Relaxed structures from a DFT study of Mn at the Σ5 (210)[001] symmetric tilt grain boundary in fcc Ir

They can include metastable forms and reference structures, such as a clean host or a free molecule. Learned potentials proposed many of the starting structures, and made any amorphous part.

A bicrystal and its third vector (Ir149Mn, net moment 3.4 μB), relaxed in r2SCAN:
150
Lattice="9.6125 4.2988 0.0014 0 8.5976 0.0027 0 0.0085 26.6056" pbc="T T T"
Ir 0 0.469 1.172
Ir 1.924 4.768 1.172
Ir 5.766 4.768 1.173
Ir 3.845 9.066 1.176
Ir 7.689 9.067 1.173
Ir 0 3.009 1.837
Ir 3.845 3.008 1.838
Ir 1.922 7.307 1.837
Ir 5.767 7.307 1.839
Ir 7.69 11.607 1.838
Ir 1.923 1.288 2.75
Ir 0 5.586 2.747
Ir 7.69 5.586 2.749
Ir 5.767 9.886 2.75
Ir 3.845 5.586 2.754
Ir 1.922 3.849 3.641
Ir 5.767 3.849 3.639
Ir 3.845 8.146 3.643
Ir 7.69 8.147 3.642
Ir 9.611 12.446 3.642
Ir -0.001 2.149 4.449
Ir 3.845 2.147 4.449
Ir 1.921 6.447 4.45
Ir 5.768 6.447 4.451
Ir 7.69 10.746 4.45
Ir 3.844 4.722 5.331
Ir 7.69 4.723 5.326
Ir 1.921 9.023 5.33
Ir 5.767 9.023 5.327
Ir 9.611 9.022 5.325
Ir 1.92 3.009 6.227
Ir 5.769 3.009 6.224
Ir -0.001 7.307 6.225
Ir 3.845 7.308 6.233
Ir 7.69 7.307 6.226
Ir 0 1.304 7.004
Ir 1.92 5.603 7.004
Ir 5.769 5.603 7.005
Ir 3.844 9.904 7.012
Ir 7.689 9.902 7.006
Ir -0.001 3.885 7.916
Ir 3.845 3.891 7.9
Ir 7.691 3.884 7.914
Ir 1.924 8.182 7.912
Ir 5.766 8.182 7.914
Ir 1.924 2.164 8.783
Ir 0.002 6.459 8.776
Ir 3.845 6.459 8.789
Ir 7.686 6.459 8.777
Ir 5.765 10.762 8.784
Ir 1.925 4.759 9.594
Ir 5.764 4.759 9.596
Ir 9.606 4.756 9.586
Ir 3.844 9.069 9.611
Ir 7.695 9.055 9.585
Ir 3.844 3.035 10.514
Ir 1.923 7.318 10.496
Ir 5.765 7.318 10.498
Ir 9.609 7.312 10.488
Ir 7.692 11.611 10.488
Ir 1.914 1.293 11.363
Ir 3.844 5.577 11.398
Ir 7.7 5.604 11.39
Ir 5.775 9.891 11.364
Ir 9.601 9.903 11.39
Ir 1.9 3.847 12.074
Ir 5.788 3.847 12.071
Ir 3.844 8.138 12.073
Ir 7.691 8.14 12.067
Ir 9.61 12.439 12.067
Ir 0.018 2.101 13.268
Mn 3.845 2.106 13.273
Ir 1.914 6.412 13.27
Ir 5.775 6.413 13.272
Ir 7.673 10.698 13.271
Ir 1.902 3.853 14.471
Ir 5.79 3.852 14.468
Ir -0.001 8.146 14.477
Ir 3.846 8.144 14.473
Ir 7.692 8.146 14.478
Ir 3.846 5.581 15.147
Ir 1.915 1.298 15.182
Ir 7.702 5.609 15.154
Ir 5.776 9.895 15.181
Ir 9.602 9.908 15.154
Ir 3.845 3.04 16.031
Ir 1.924 7.323 16.047
Ir 5.767 7.323 16.048
Ir 9.61 7.318 16.058
Ir 7.693 11.617 16.058
Ir 1.926 4.765 16.949
Ir 5.766 4.765 16.95
Ir 3.845 9.075 16.94
Ir 9.607 4.763 16.96
Ir 7.696 9.062 16.96
Ir 1.925 2.17 17.762
Ir 0.003 6.465 17.766
Ir 3.845 6.465 17.756
Ir 7.687 6.465 17.768
Ir 5.765 10.768 17.761
Ir 0 3.891 18.627
Ir 3.846 3.897 18.646
Ir 7.692 3.891 18.626
Ir 1.925 8.188 18.631
Ir 5.767 8.188 18.632
Ir 0.001 1.31 19.539
Ir 1.92 5.608 19.539
Ir 5.769 5.608 19.54
Ir 3.845 9.909 19.54
Ir 7.689 9.907 19.54
Ir 1.921 3.014 20.317
Ir 5.77 3.014 20.315
Ir 0.001 7.313 20.317
Ir 3.846 7.313 20.312
Ir 7.691 7.312 20.318
Ir 3.844 4.728 21.215
Ir 7.69 4.729 21.22
Ir 1.922 9.029 21.221
Ir 5.768 9.029 21.219
Ir 9.611 9.028 21.22
Ir 0 2.154 22.094
Ir 3.845 2.152 22.097
Ir 1.922 6.453 22.093
Ir 5.769 6.453 22.094
Ir 7.691 10.752 22.095
Ir 1.923 3.854 22.903
Ir 5.768 3.854 22.9
Ir -0.001 8.153 22.901
Ir 3.845 8.151 22.901
Ir 7.691 8.152 22.903
Ir 1.923 1.295 23.795
Ir 0 5.593 23.795
Ir 3.845 5.592 23.791
Ir 7.69 5.593 23.796
Ir 5.767 9.892 23.795
Ir 0 3.016 24.706
Ir 3.845 3.016 24.708
Ir 1.922 7.314 24.706
Ir 5.767 7.314 24.707
Ir 7.69 11.614 24.708
Ir 0.001 0.473 25.371
Ir 1.924 4.772 25.371
Ir 5.766 4.772 25.373
Ir 3.845 9.07 25.375
Ir 7.689 9.071 25.373
Ir 1.923 2.219 26.578
Ir 0.001 6.517 26.576
Ir 3.845 6.524 26.578
Ir 7.689 6.517 26.578
Ir 5.766 10.817 26.578

A bicrystal and its third vector (Ir59Mn, net moment 3.7 μB), relaxed in r2SCAN:
60
Lattice="5.7675 4.2988 0.0007 -1.9225 4.2988 0.0007 0 0.0041 26.6339" pbc="T T T"
Ir 0.001 0.472 1.172
Ir 1.926 4.768 1.173
Ir 0 3.011 1.839
Ir 3.848 3.009 1.84
Ir 0.002 5.589 2.751
Ir 3.847 5.586 2.756
Ir 1.923 3.85 3.641
Ir 3.846 8.148 3.64
Ir 0 2.15 4.449
Ir 1.924 6.447 4.452
Ir 0.001 4.724 5.33
Ir 3.846 4.721 5.332
Ir 1.92 3.012 6.226
Ir 3.85 7.309 6.225
Ir 0.002 1.305 7.006
Ir 1.921 5.606 7.009
Ir -0.002 3.884 7.922
Ir 3.847 3.888 7.904
Ir 1.929 2.167 8.779
Ir 3.84 6.456 8.781
Ir -0.007 0.451 9.584
Ir 1.927 4.763 9.611
Ir 0.002 3.014 10.499
Ir 3.841 3.024 10.523
Ir -0.007 5.583 11.343
Ir 3.859 5.582 11.369
Ir 1.904 3.845 12.093
Ir 3.86 8.144 12.086
Ir -0.004 2.106 13.288
Mn 1.938 6.404 13.288
Ir 1.904 3.846 14.482
Ir 3.859 8.143 14.488
Ir -0.007 5.583 15.232
Ir 3.858 5.582 15.206
Ir 0.002 3.014 16.074
Ir 3.84 3.024 16.052
Ir -0.007 0.451 16.989
Ir 1.926 4.763 16.965
Ir 1.929 2.167 17.795
Ir 3.839 6.456 17.793
Ir -0.003 3.885 18.651
Ir 3.846 3.888 18.671
Ir 0.002 1.305 19.567
Ir 1.921 5.606 19.567
Ir 1.919 3.011 20.348
Ir 3.849 7.309 20.348
Ir 0 4.725 21.246
Ir 3.845 4.722 21.243
Ir -0.001 2.15 22.124
Ir 1.923 6.447 22.124
Ir 1.923 3.85 22.933
Ir 3.846 8.148 22.934
Ir 0.001 5.589 23.824
Ir 3.847 5.587 23.819
Ir 0 3.013 24.735
Ir 3.848 3.011 24.735
Ir 0.001 0.47 25.401
Ir 1.926 4.766 25.403
Ir 1.926 2.21 26.607
Ir 3.845 6.518 26.606

A bicrystal and its third vector (Ir29Mn, net moment 3.9 μB), relaxed in r2SCAN:
30
Lattice="3.845 0 0 1.9225 4.2988 0.003 0.0003 0.0184 26.6906" pbc="T T T"
Ir 3.844 0.492 1.173
Ir 3.844 3.024 1.841
Ir 1.922 1.304 2.756
Ir 1.922 3.871 3.635
Ir 3.844 2.167 4.453
Ir 1.922 0.441 5.335
Ir 1.922 3.03 6.216
Ir 3.844 1.328 7.008
Ir 3.844 3.903 7.913
Ir 1.922 2.179 8.772
Ir 3.844 0.47 9.599
Ir 3.844 3.034 10.538
Ir 1.922 1.278 11.314
Ir 1.922 3.869 12.121
Mn 3.846 2.108 13.316
Ir 1.921 3.867 14.51
Ir 1.921 1.277 15.318
Ir 3.844 3.033 16.094
Ir 3.844 0.469 17.032
Ir 1.921 2.178 17.859
Ir 3.844 3.902 18.719
Ir 3.844 1.326 19.624
Ir 1.921 3.028 20.413
Ir 1.921 0.439 21.297
Ir 3.844 2.165 22.18
Ir 1.921 3.868 22.993
Ir 1.921 1.305 23.874
Ir 3.844 3.029 24.792
Ir 3.844 0.486 25.46
Ir 1.922 2.247 26.67
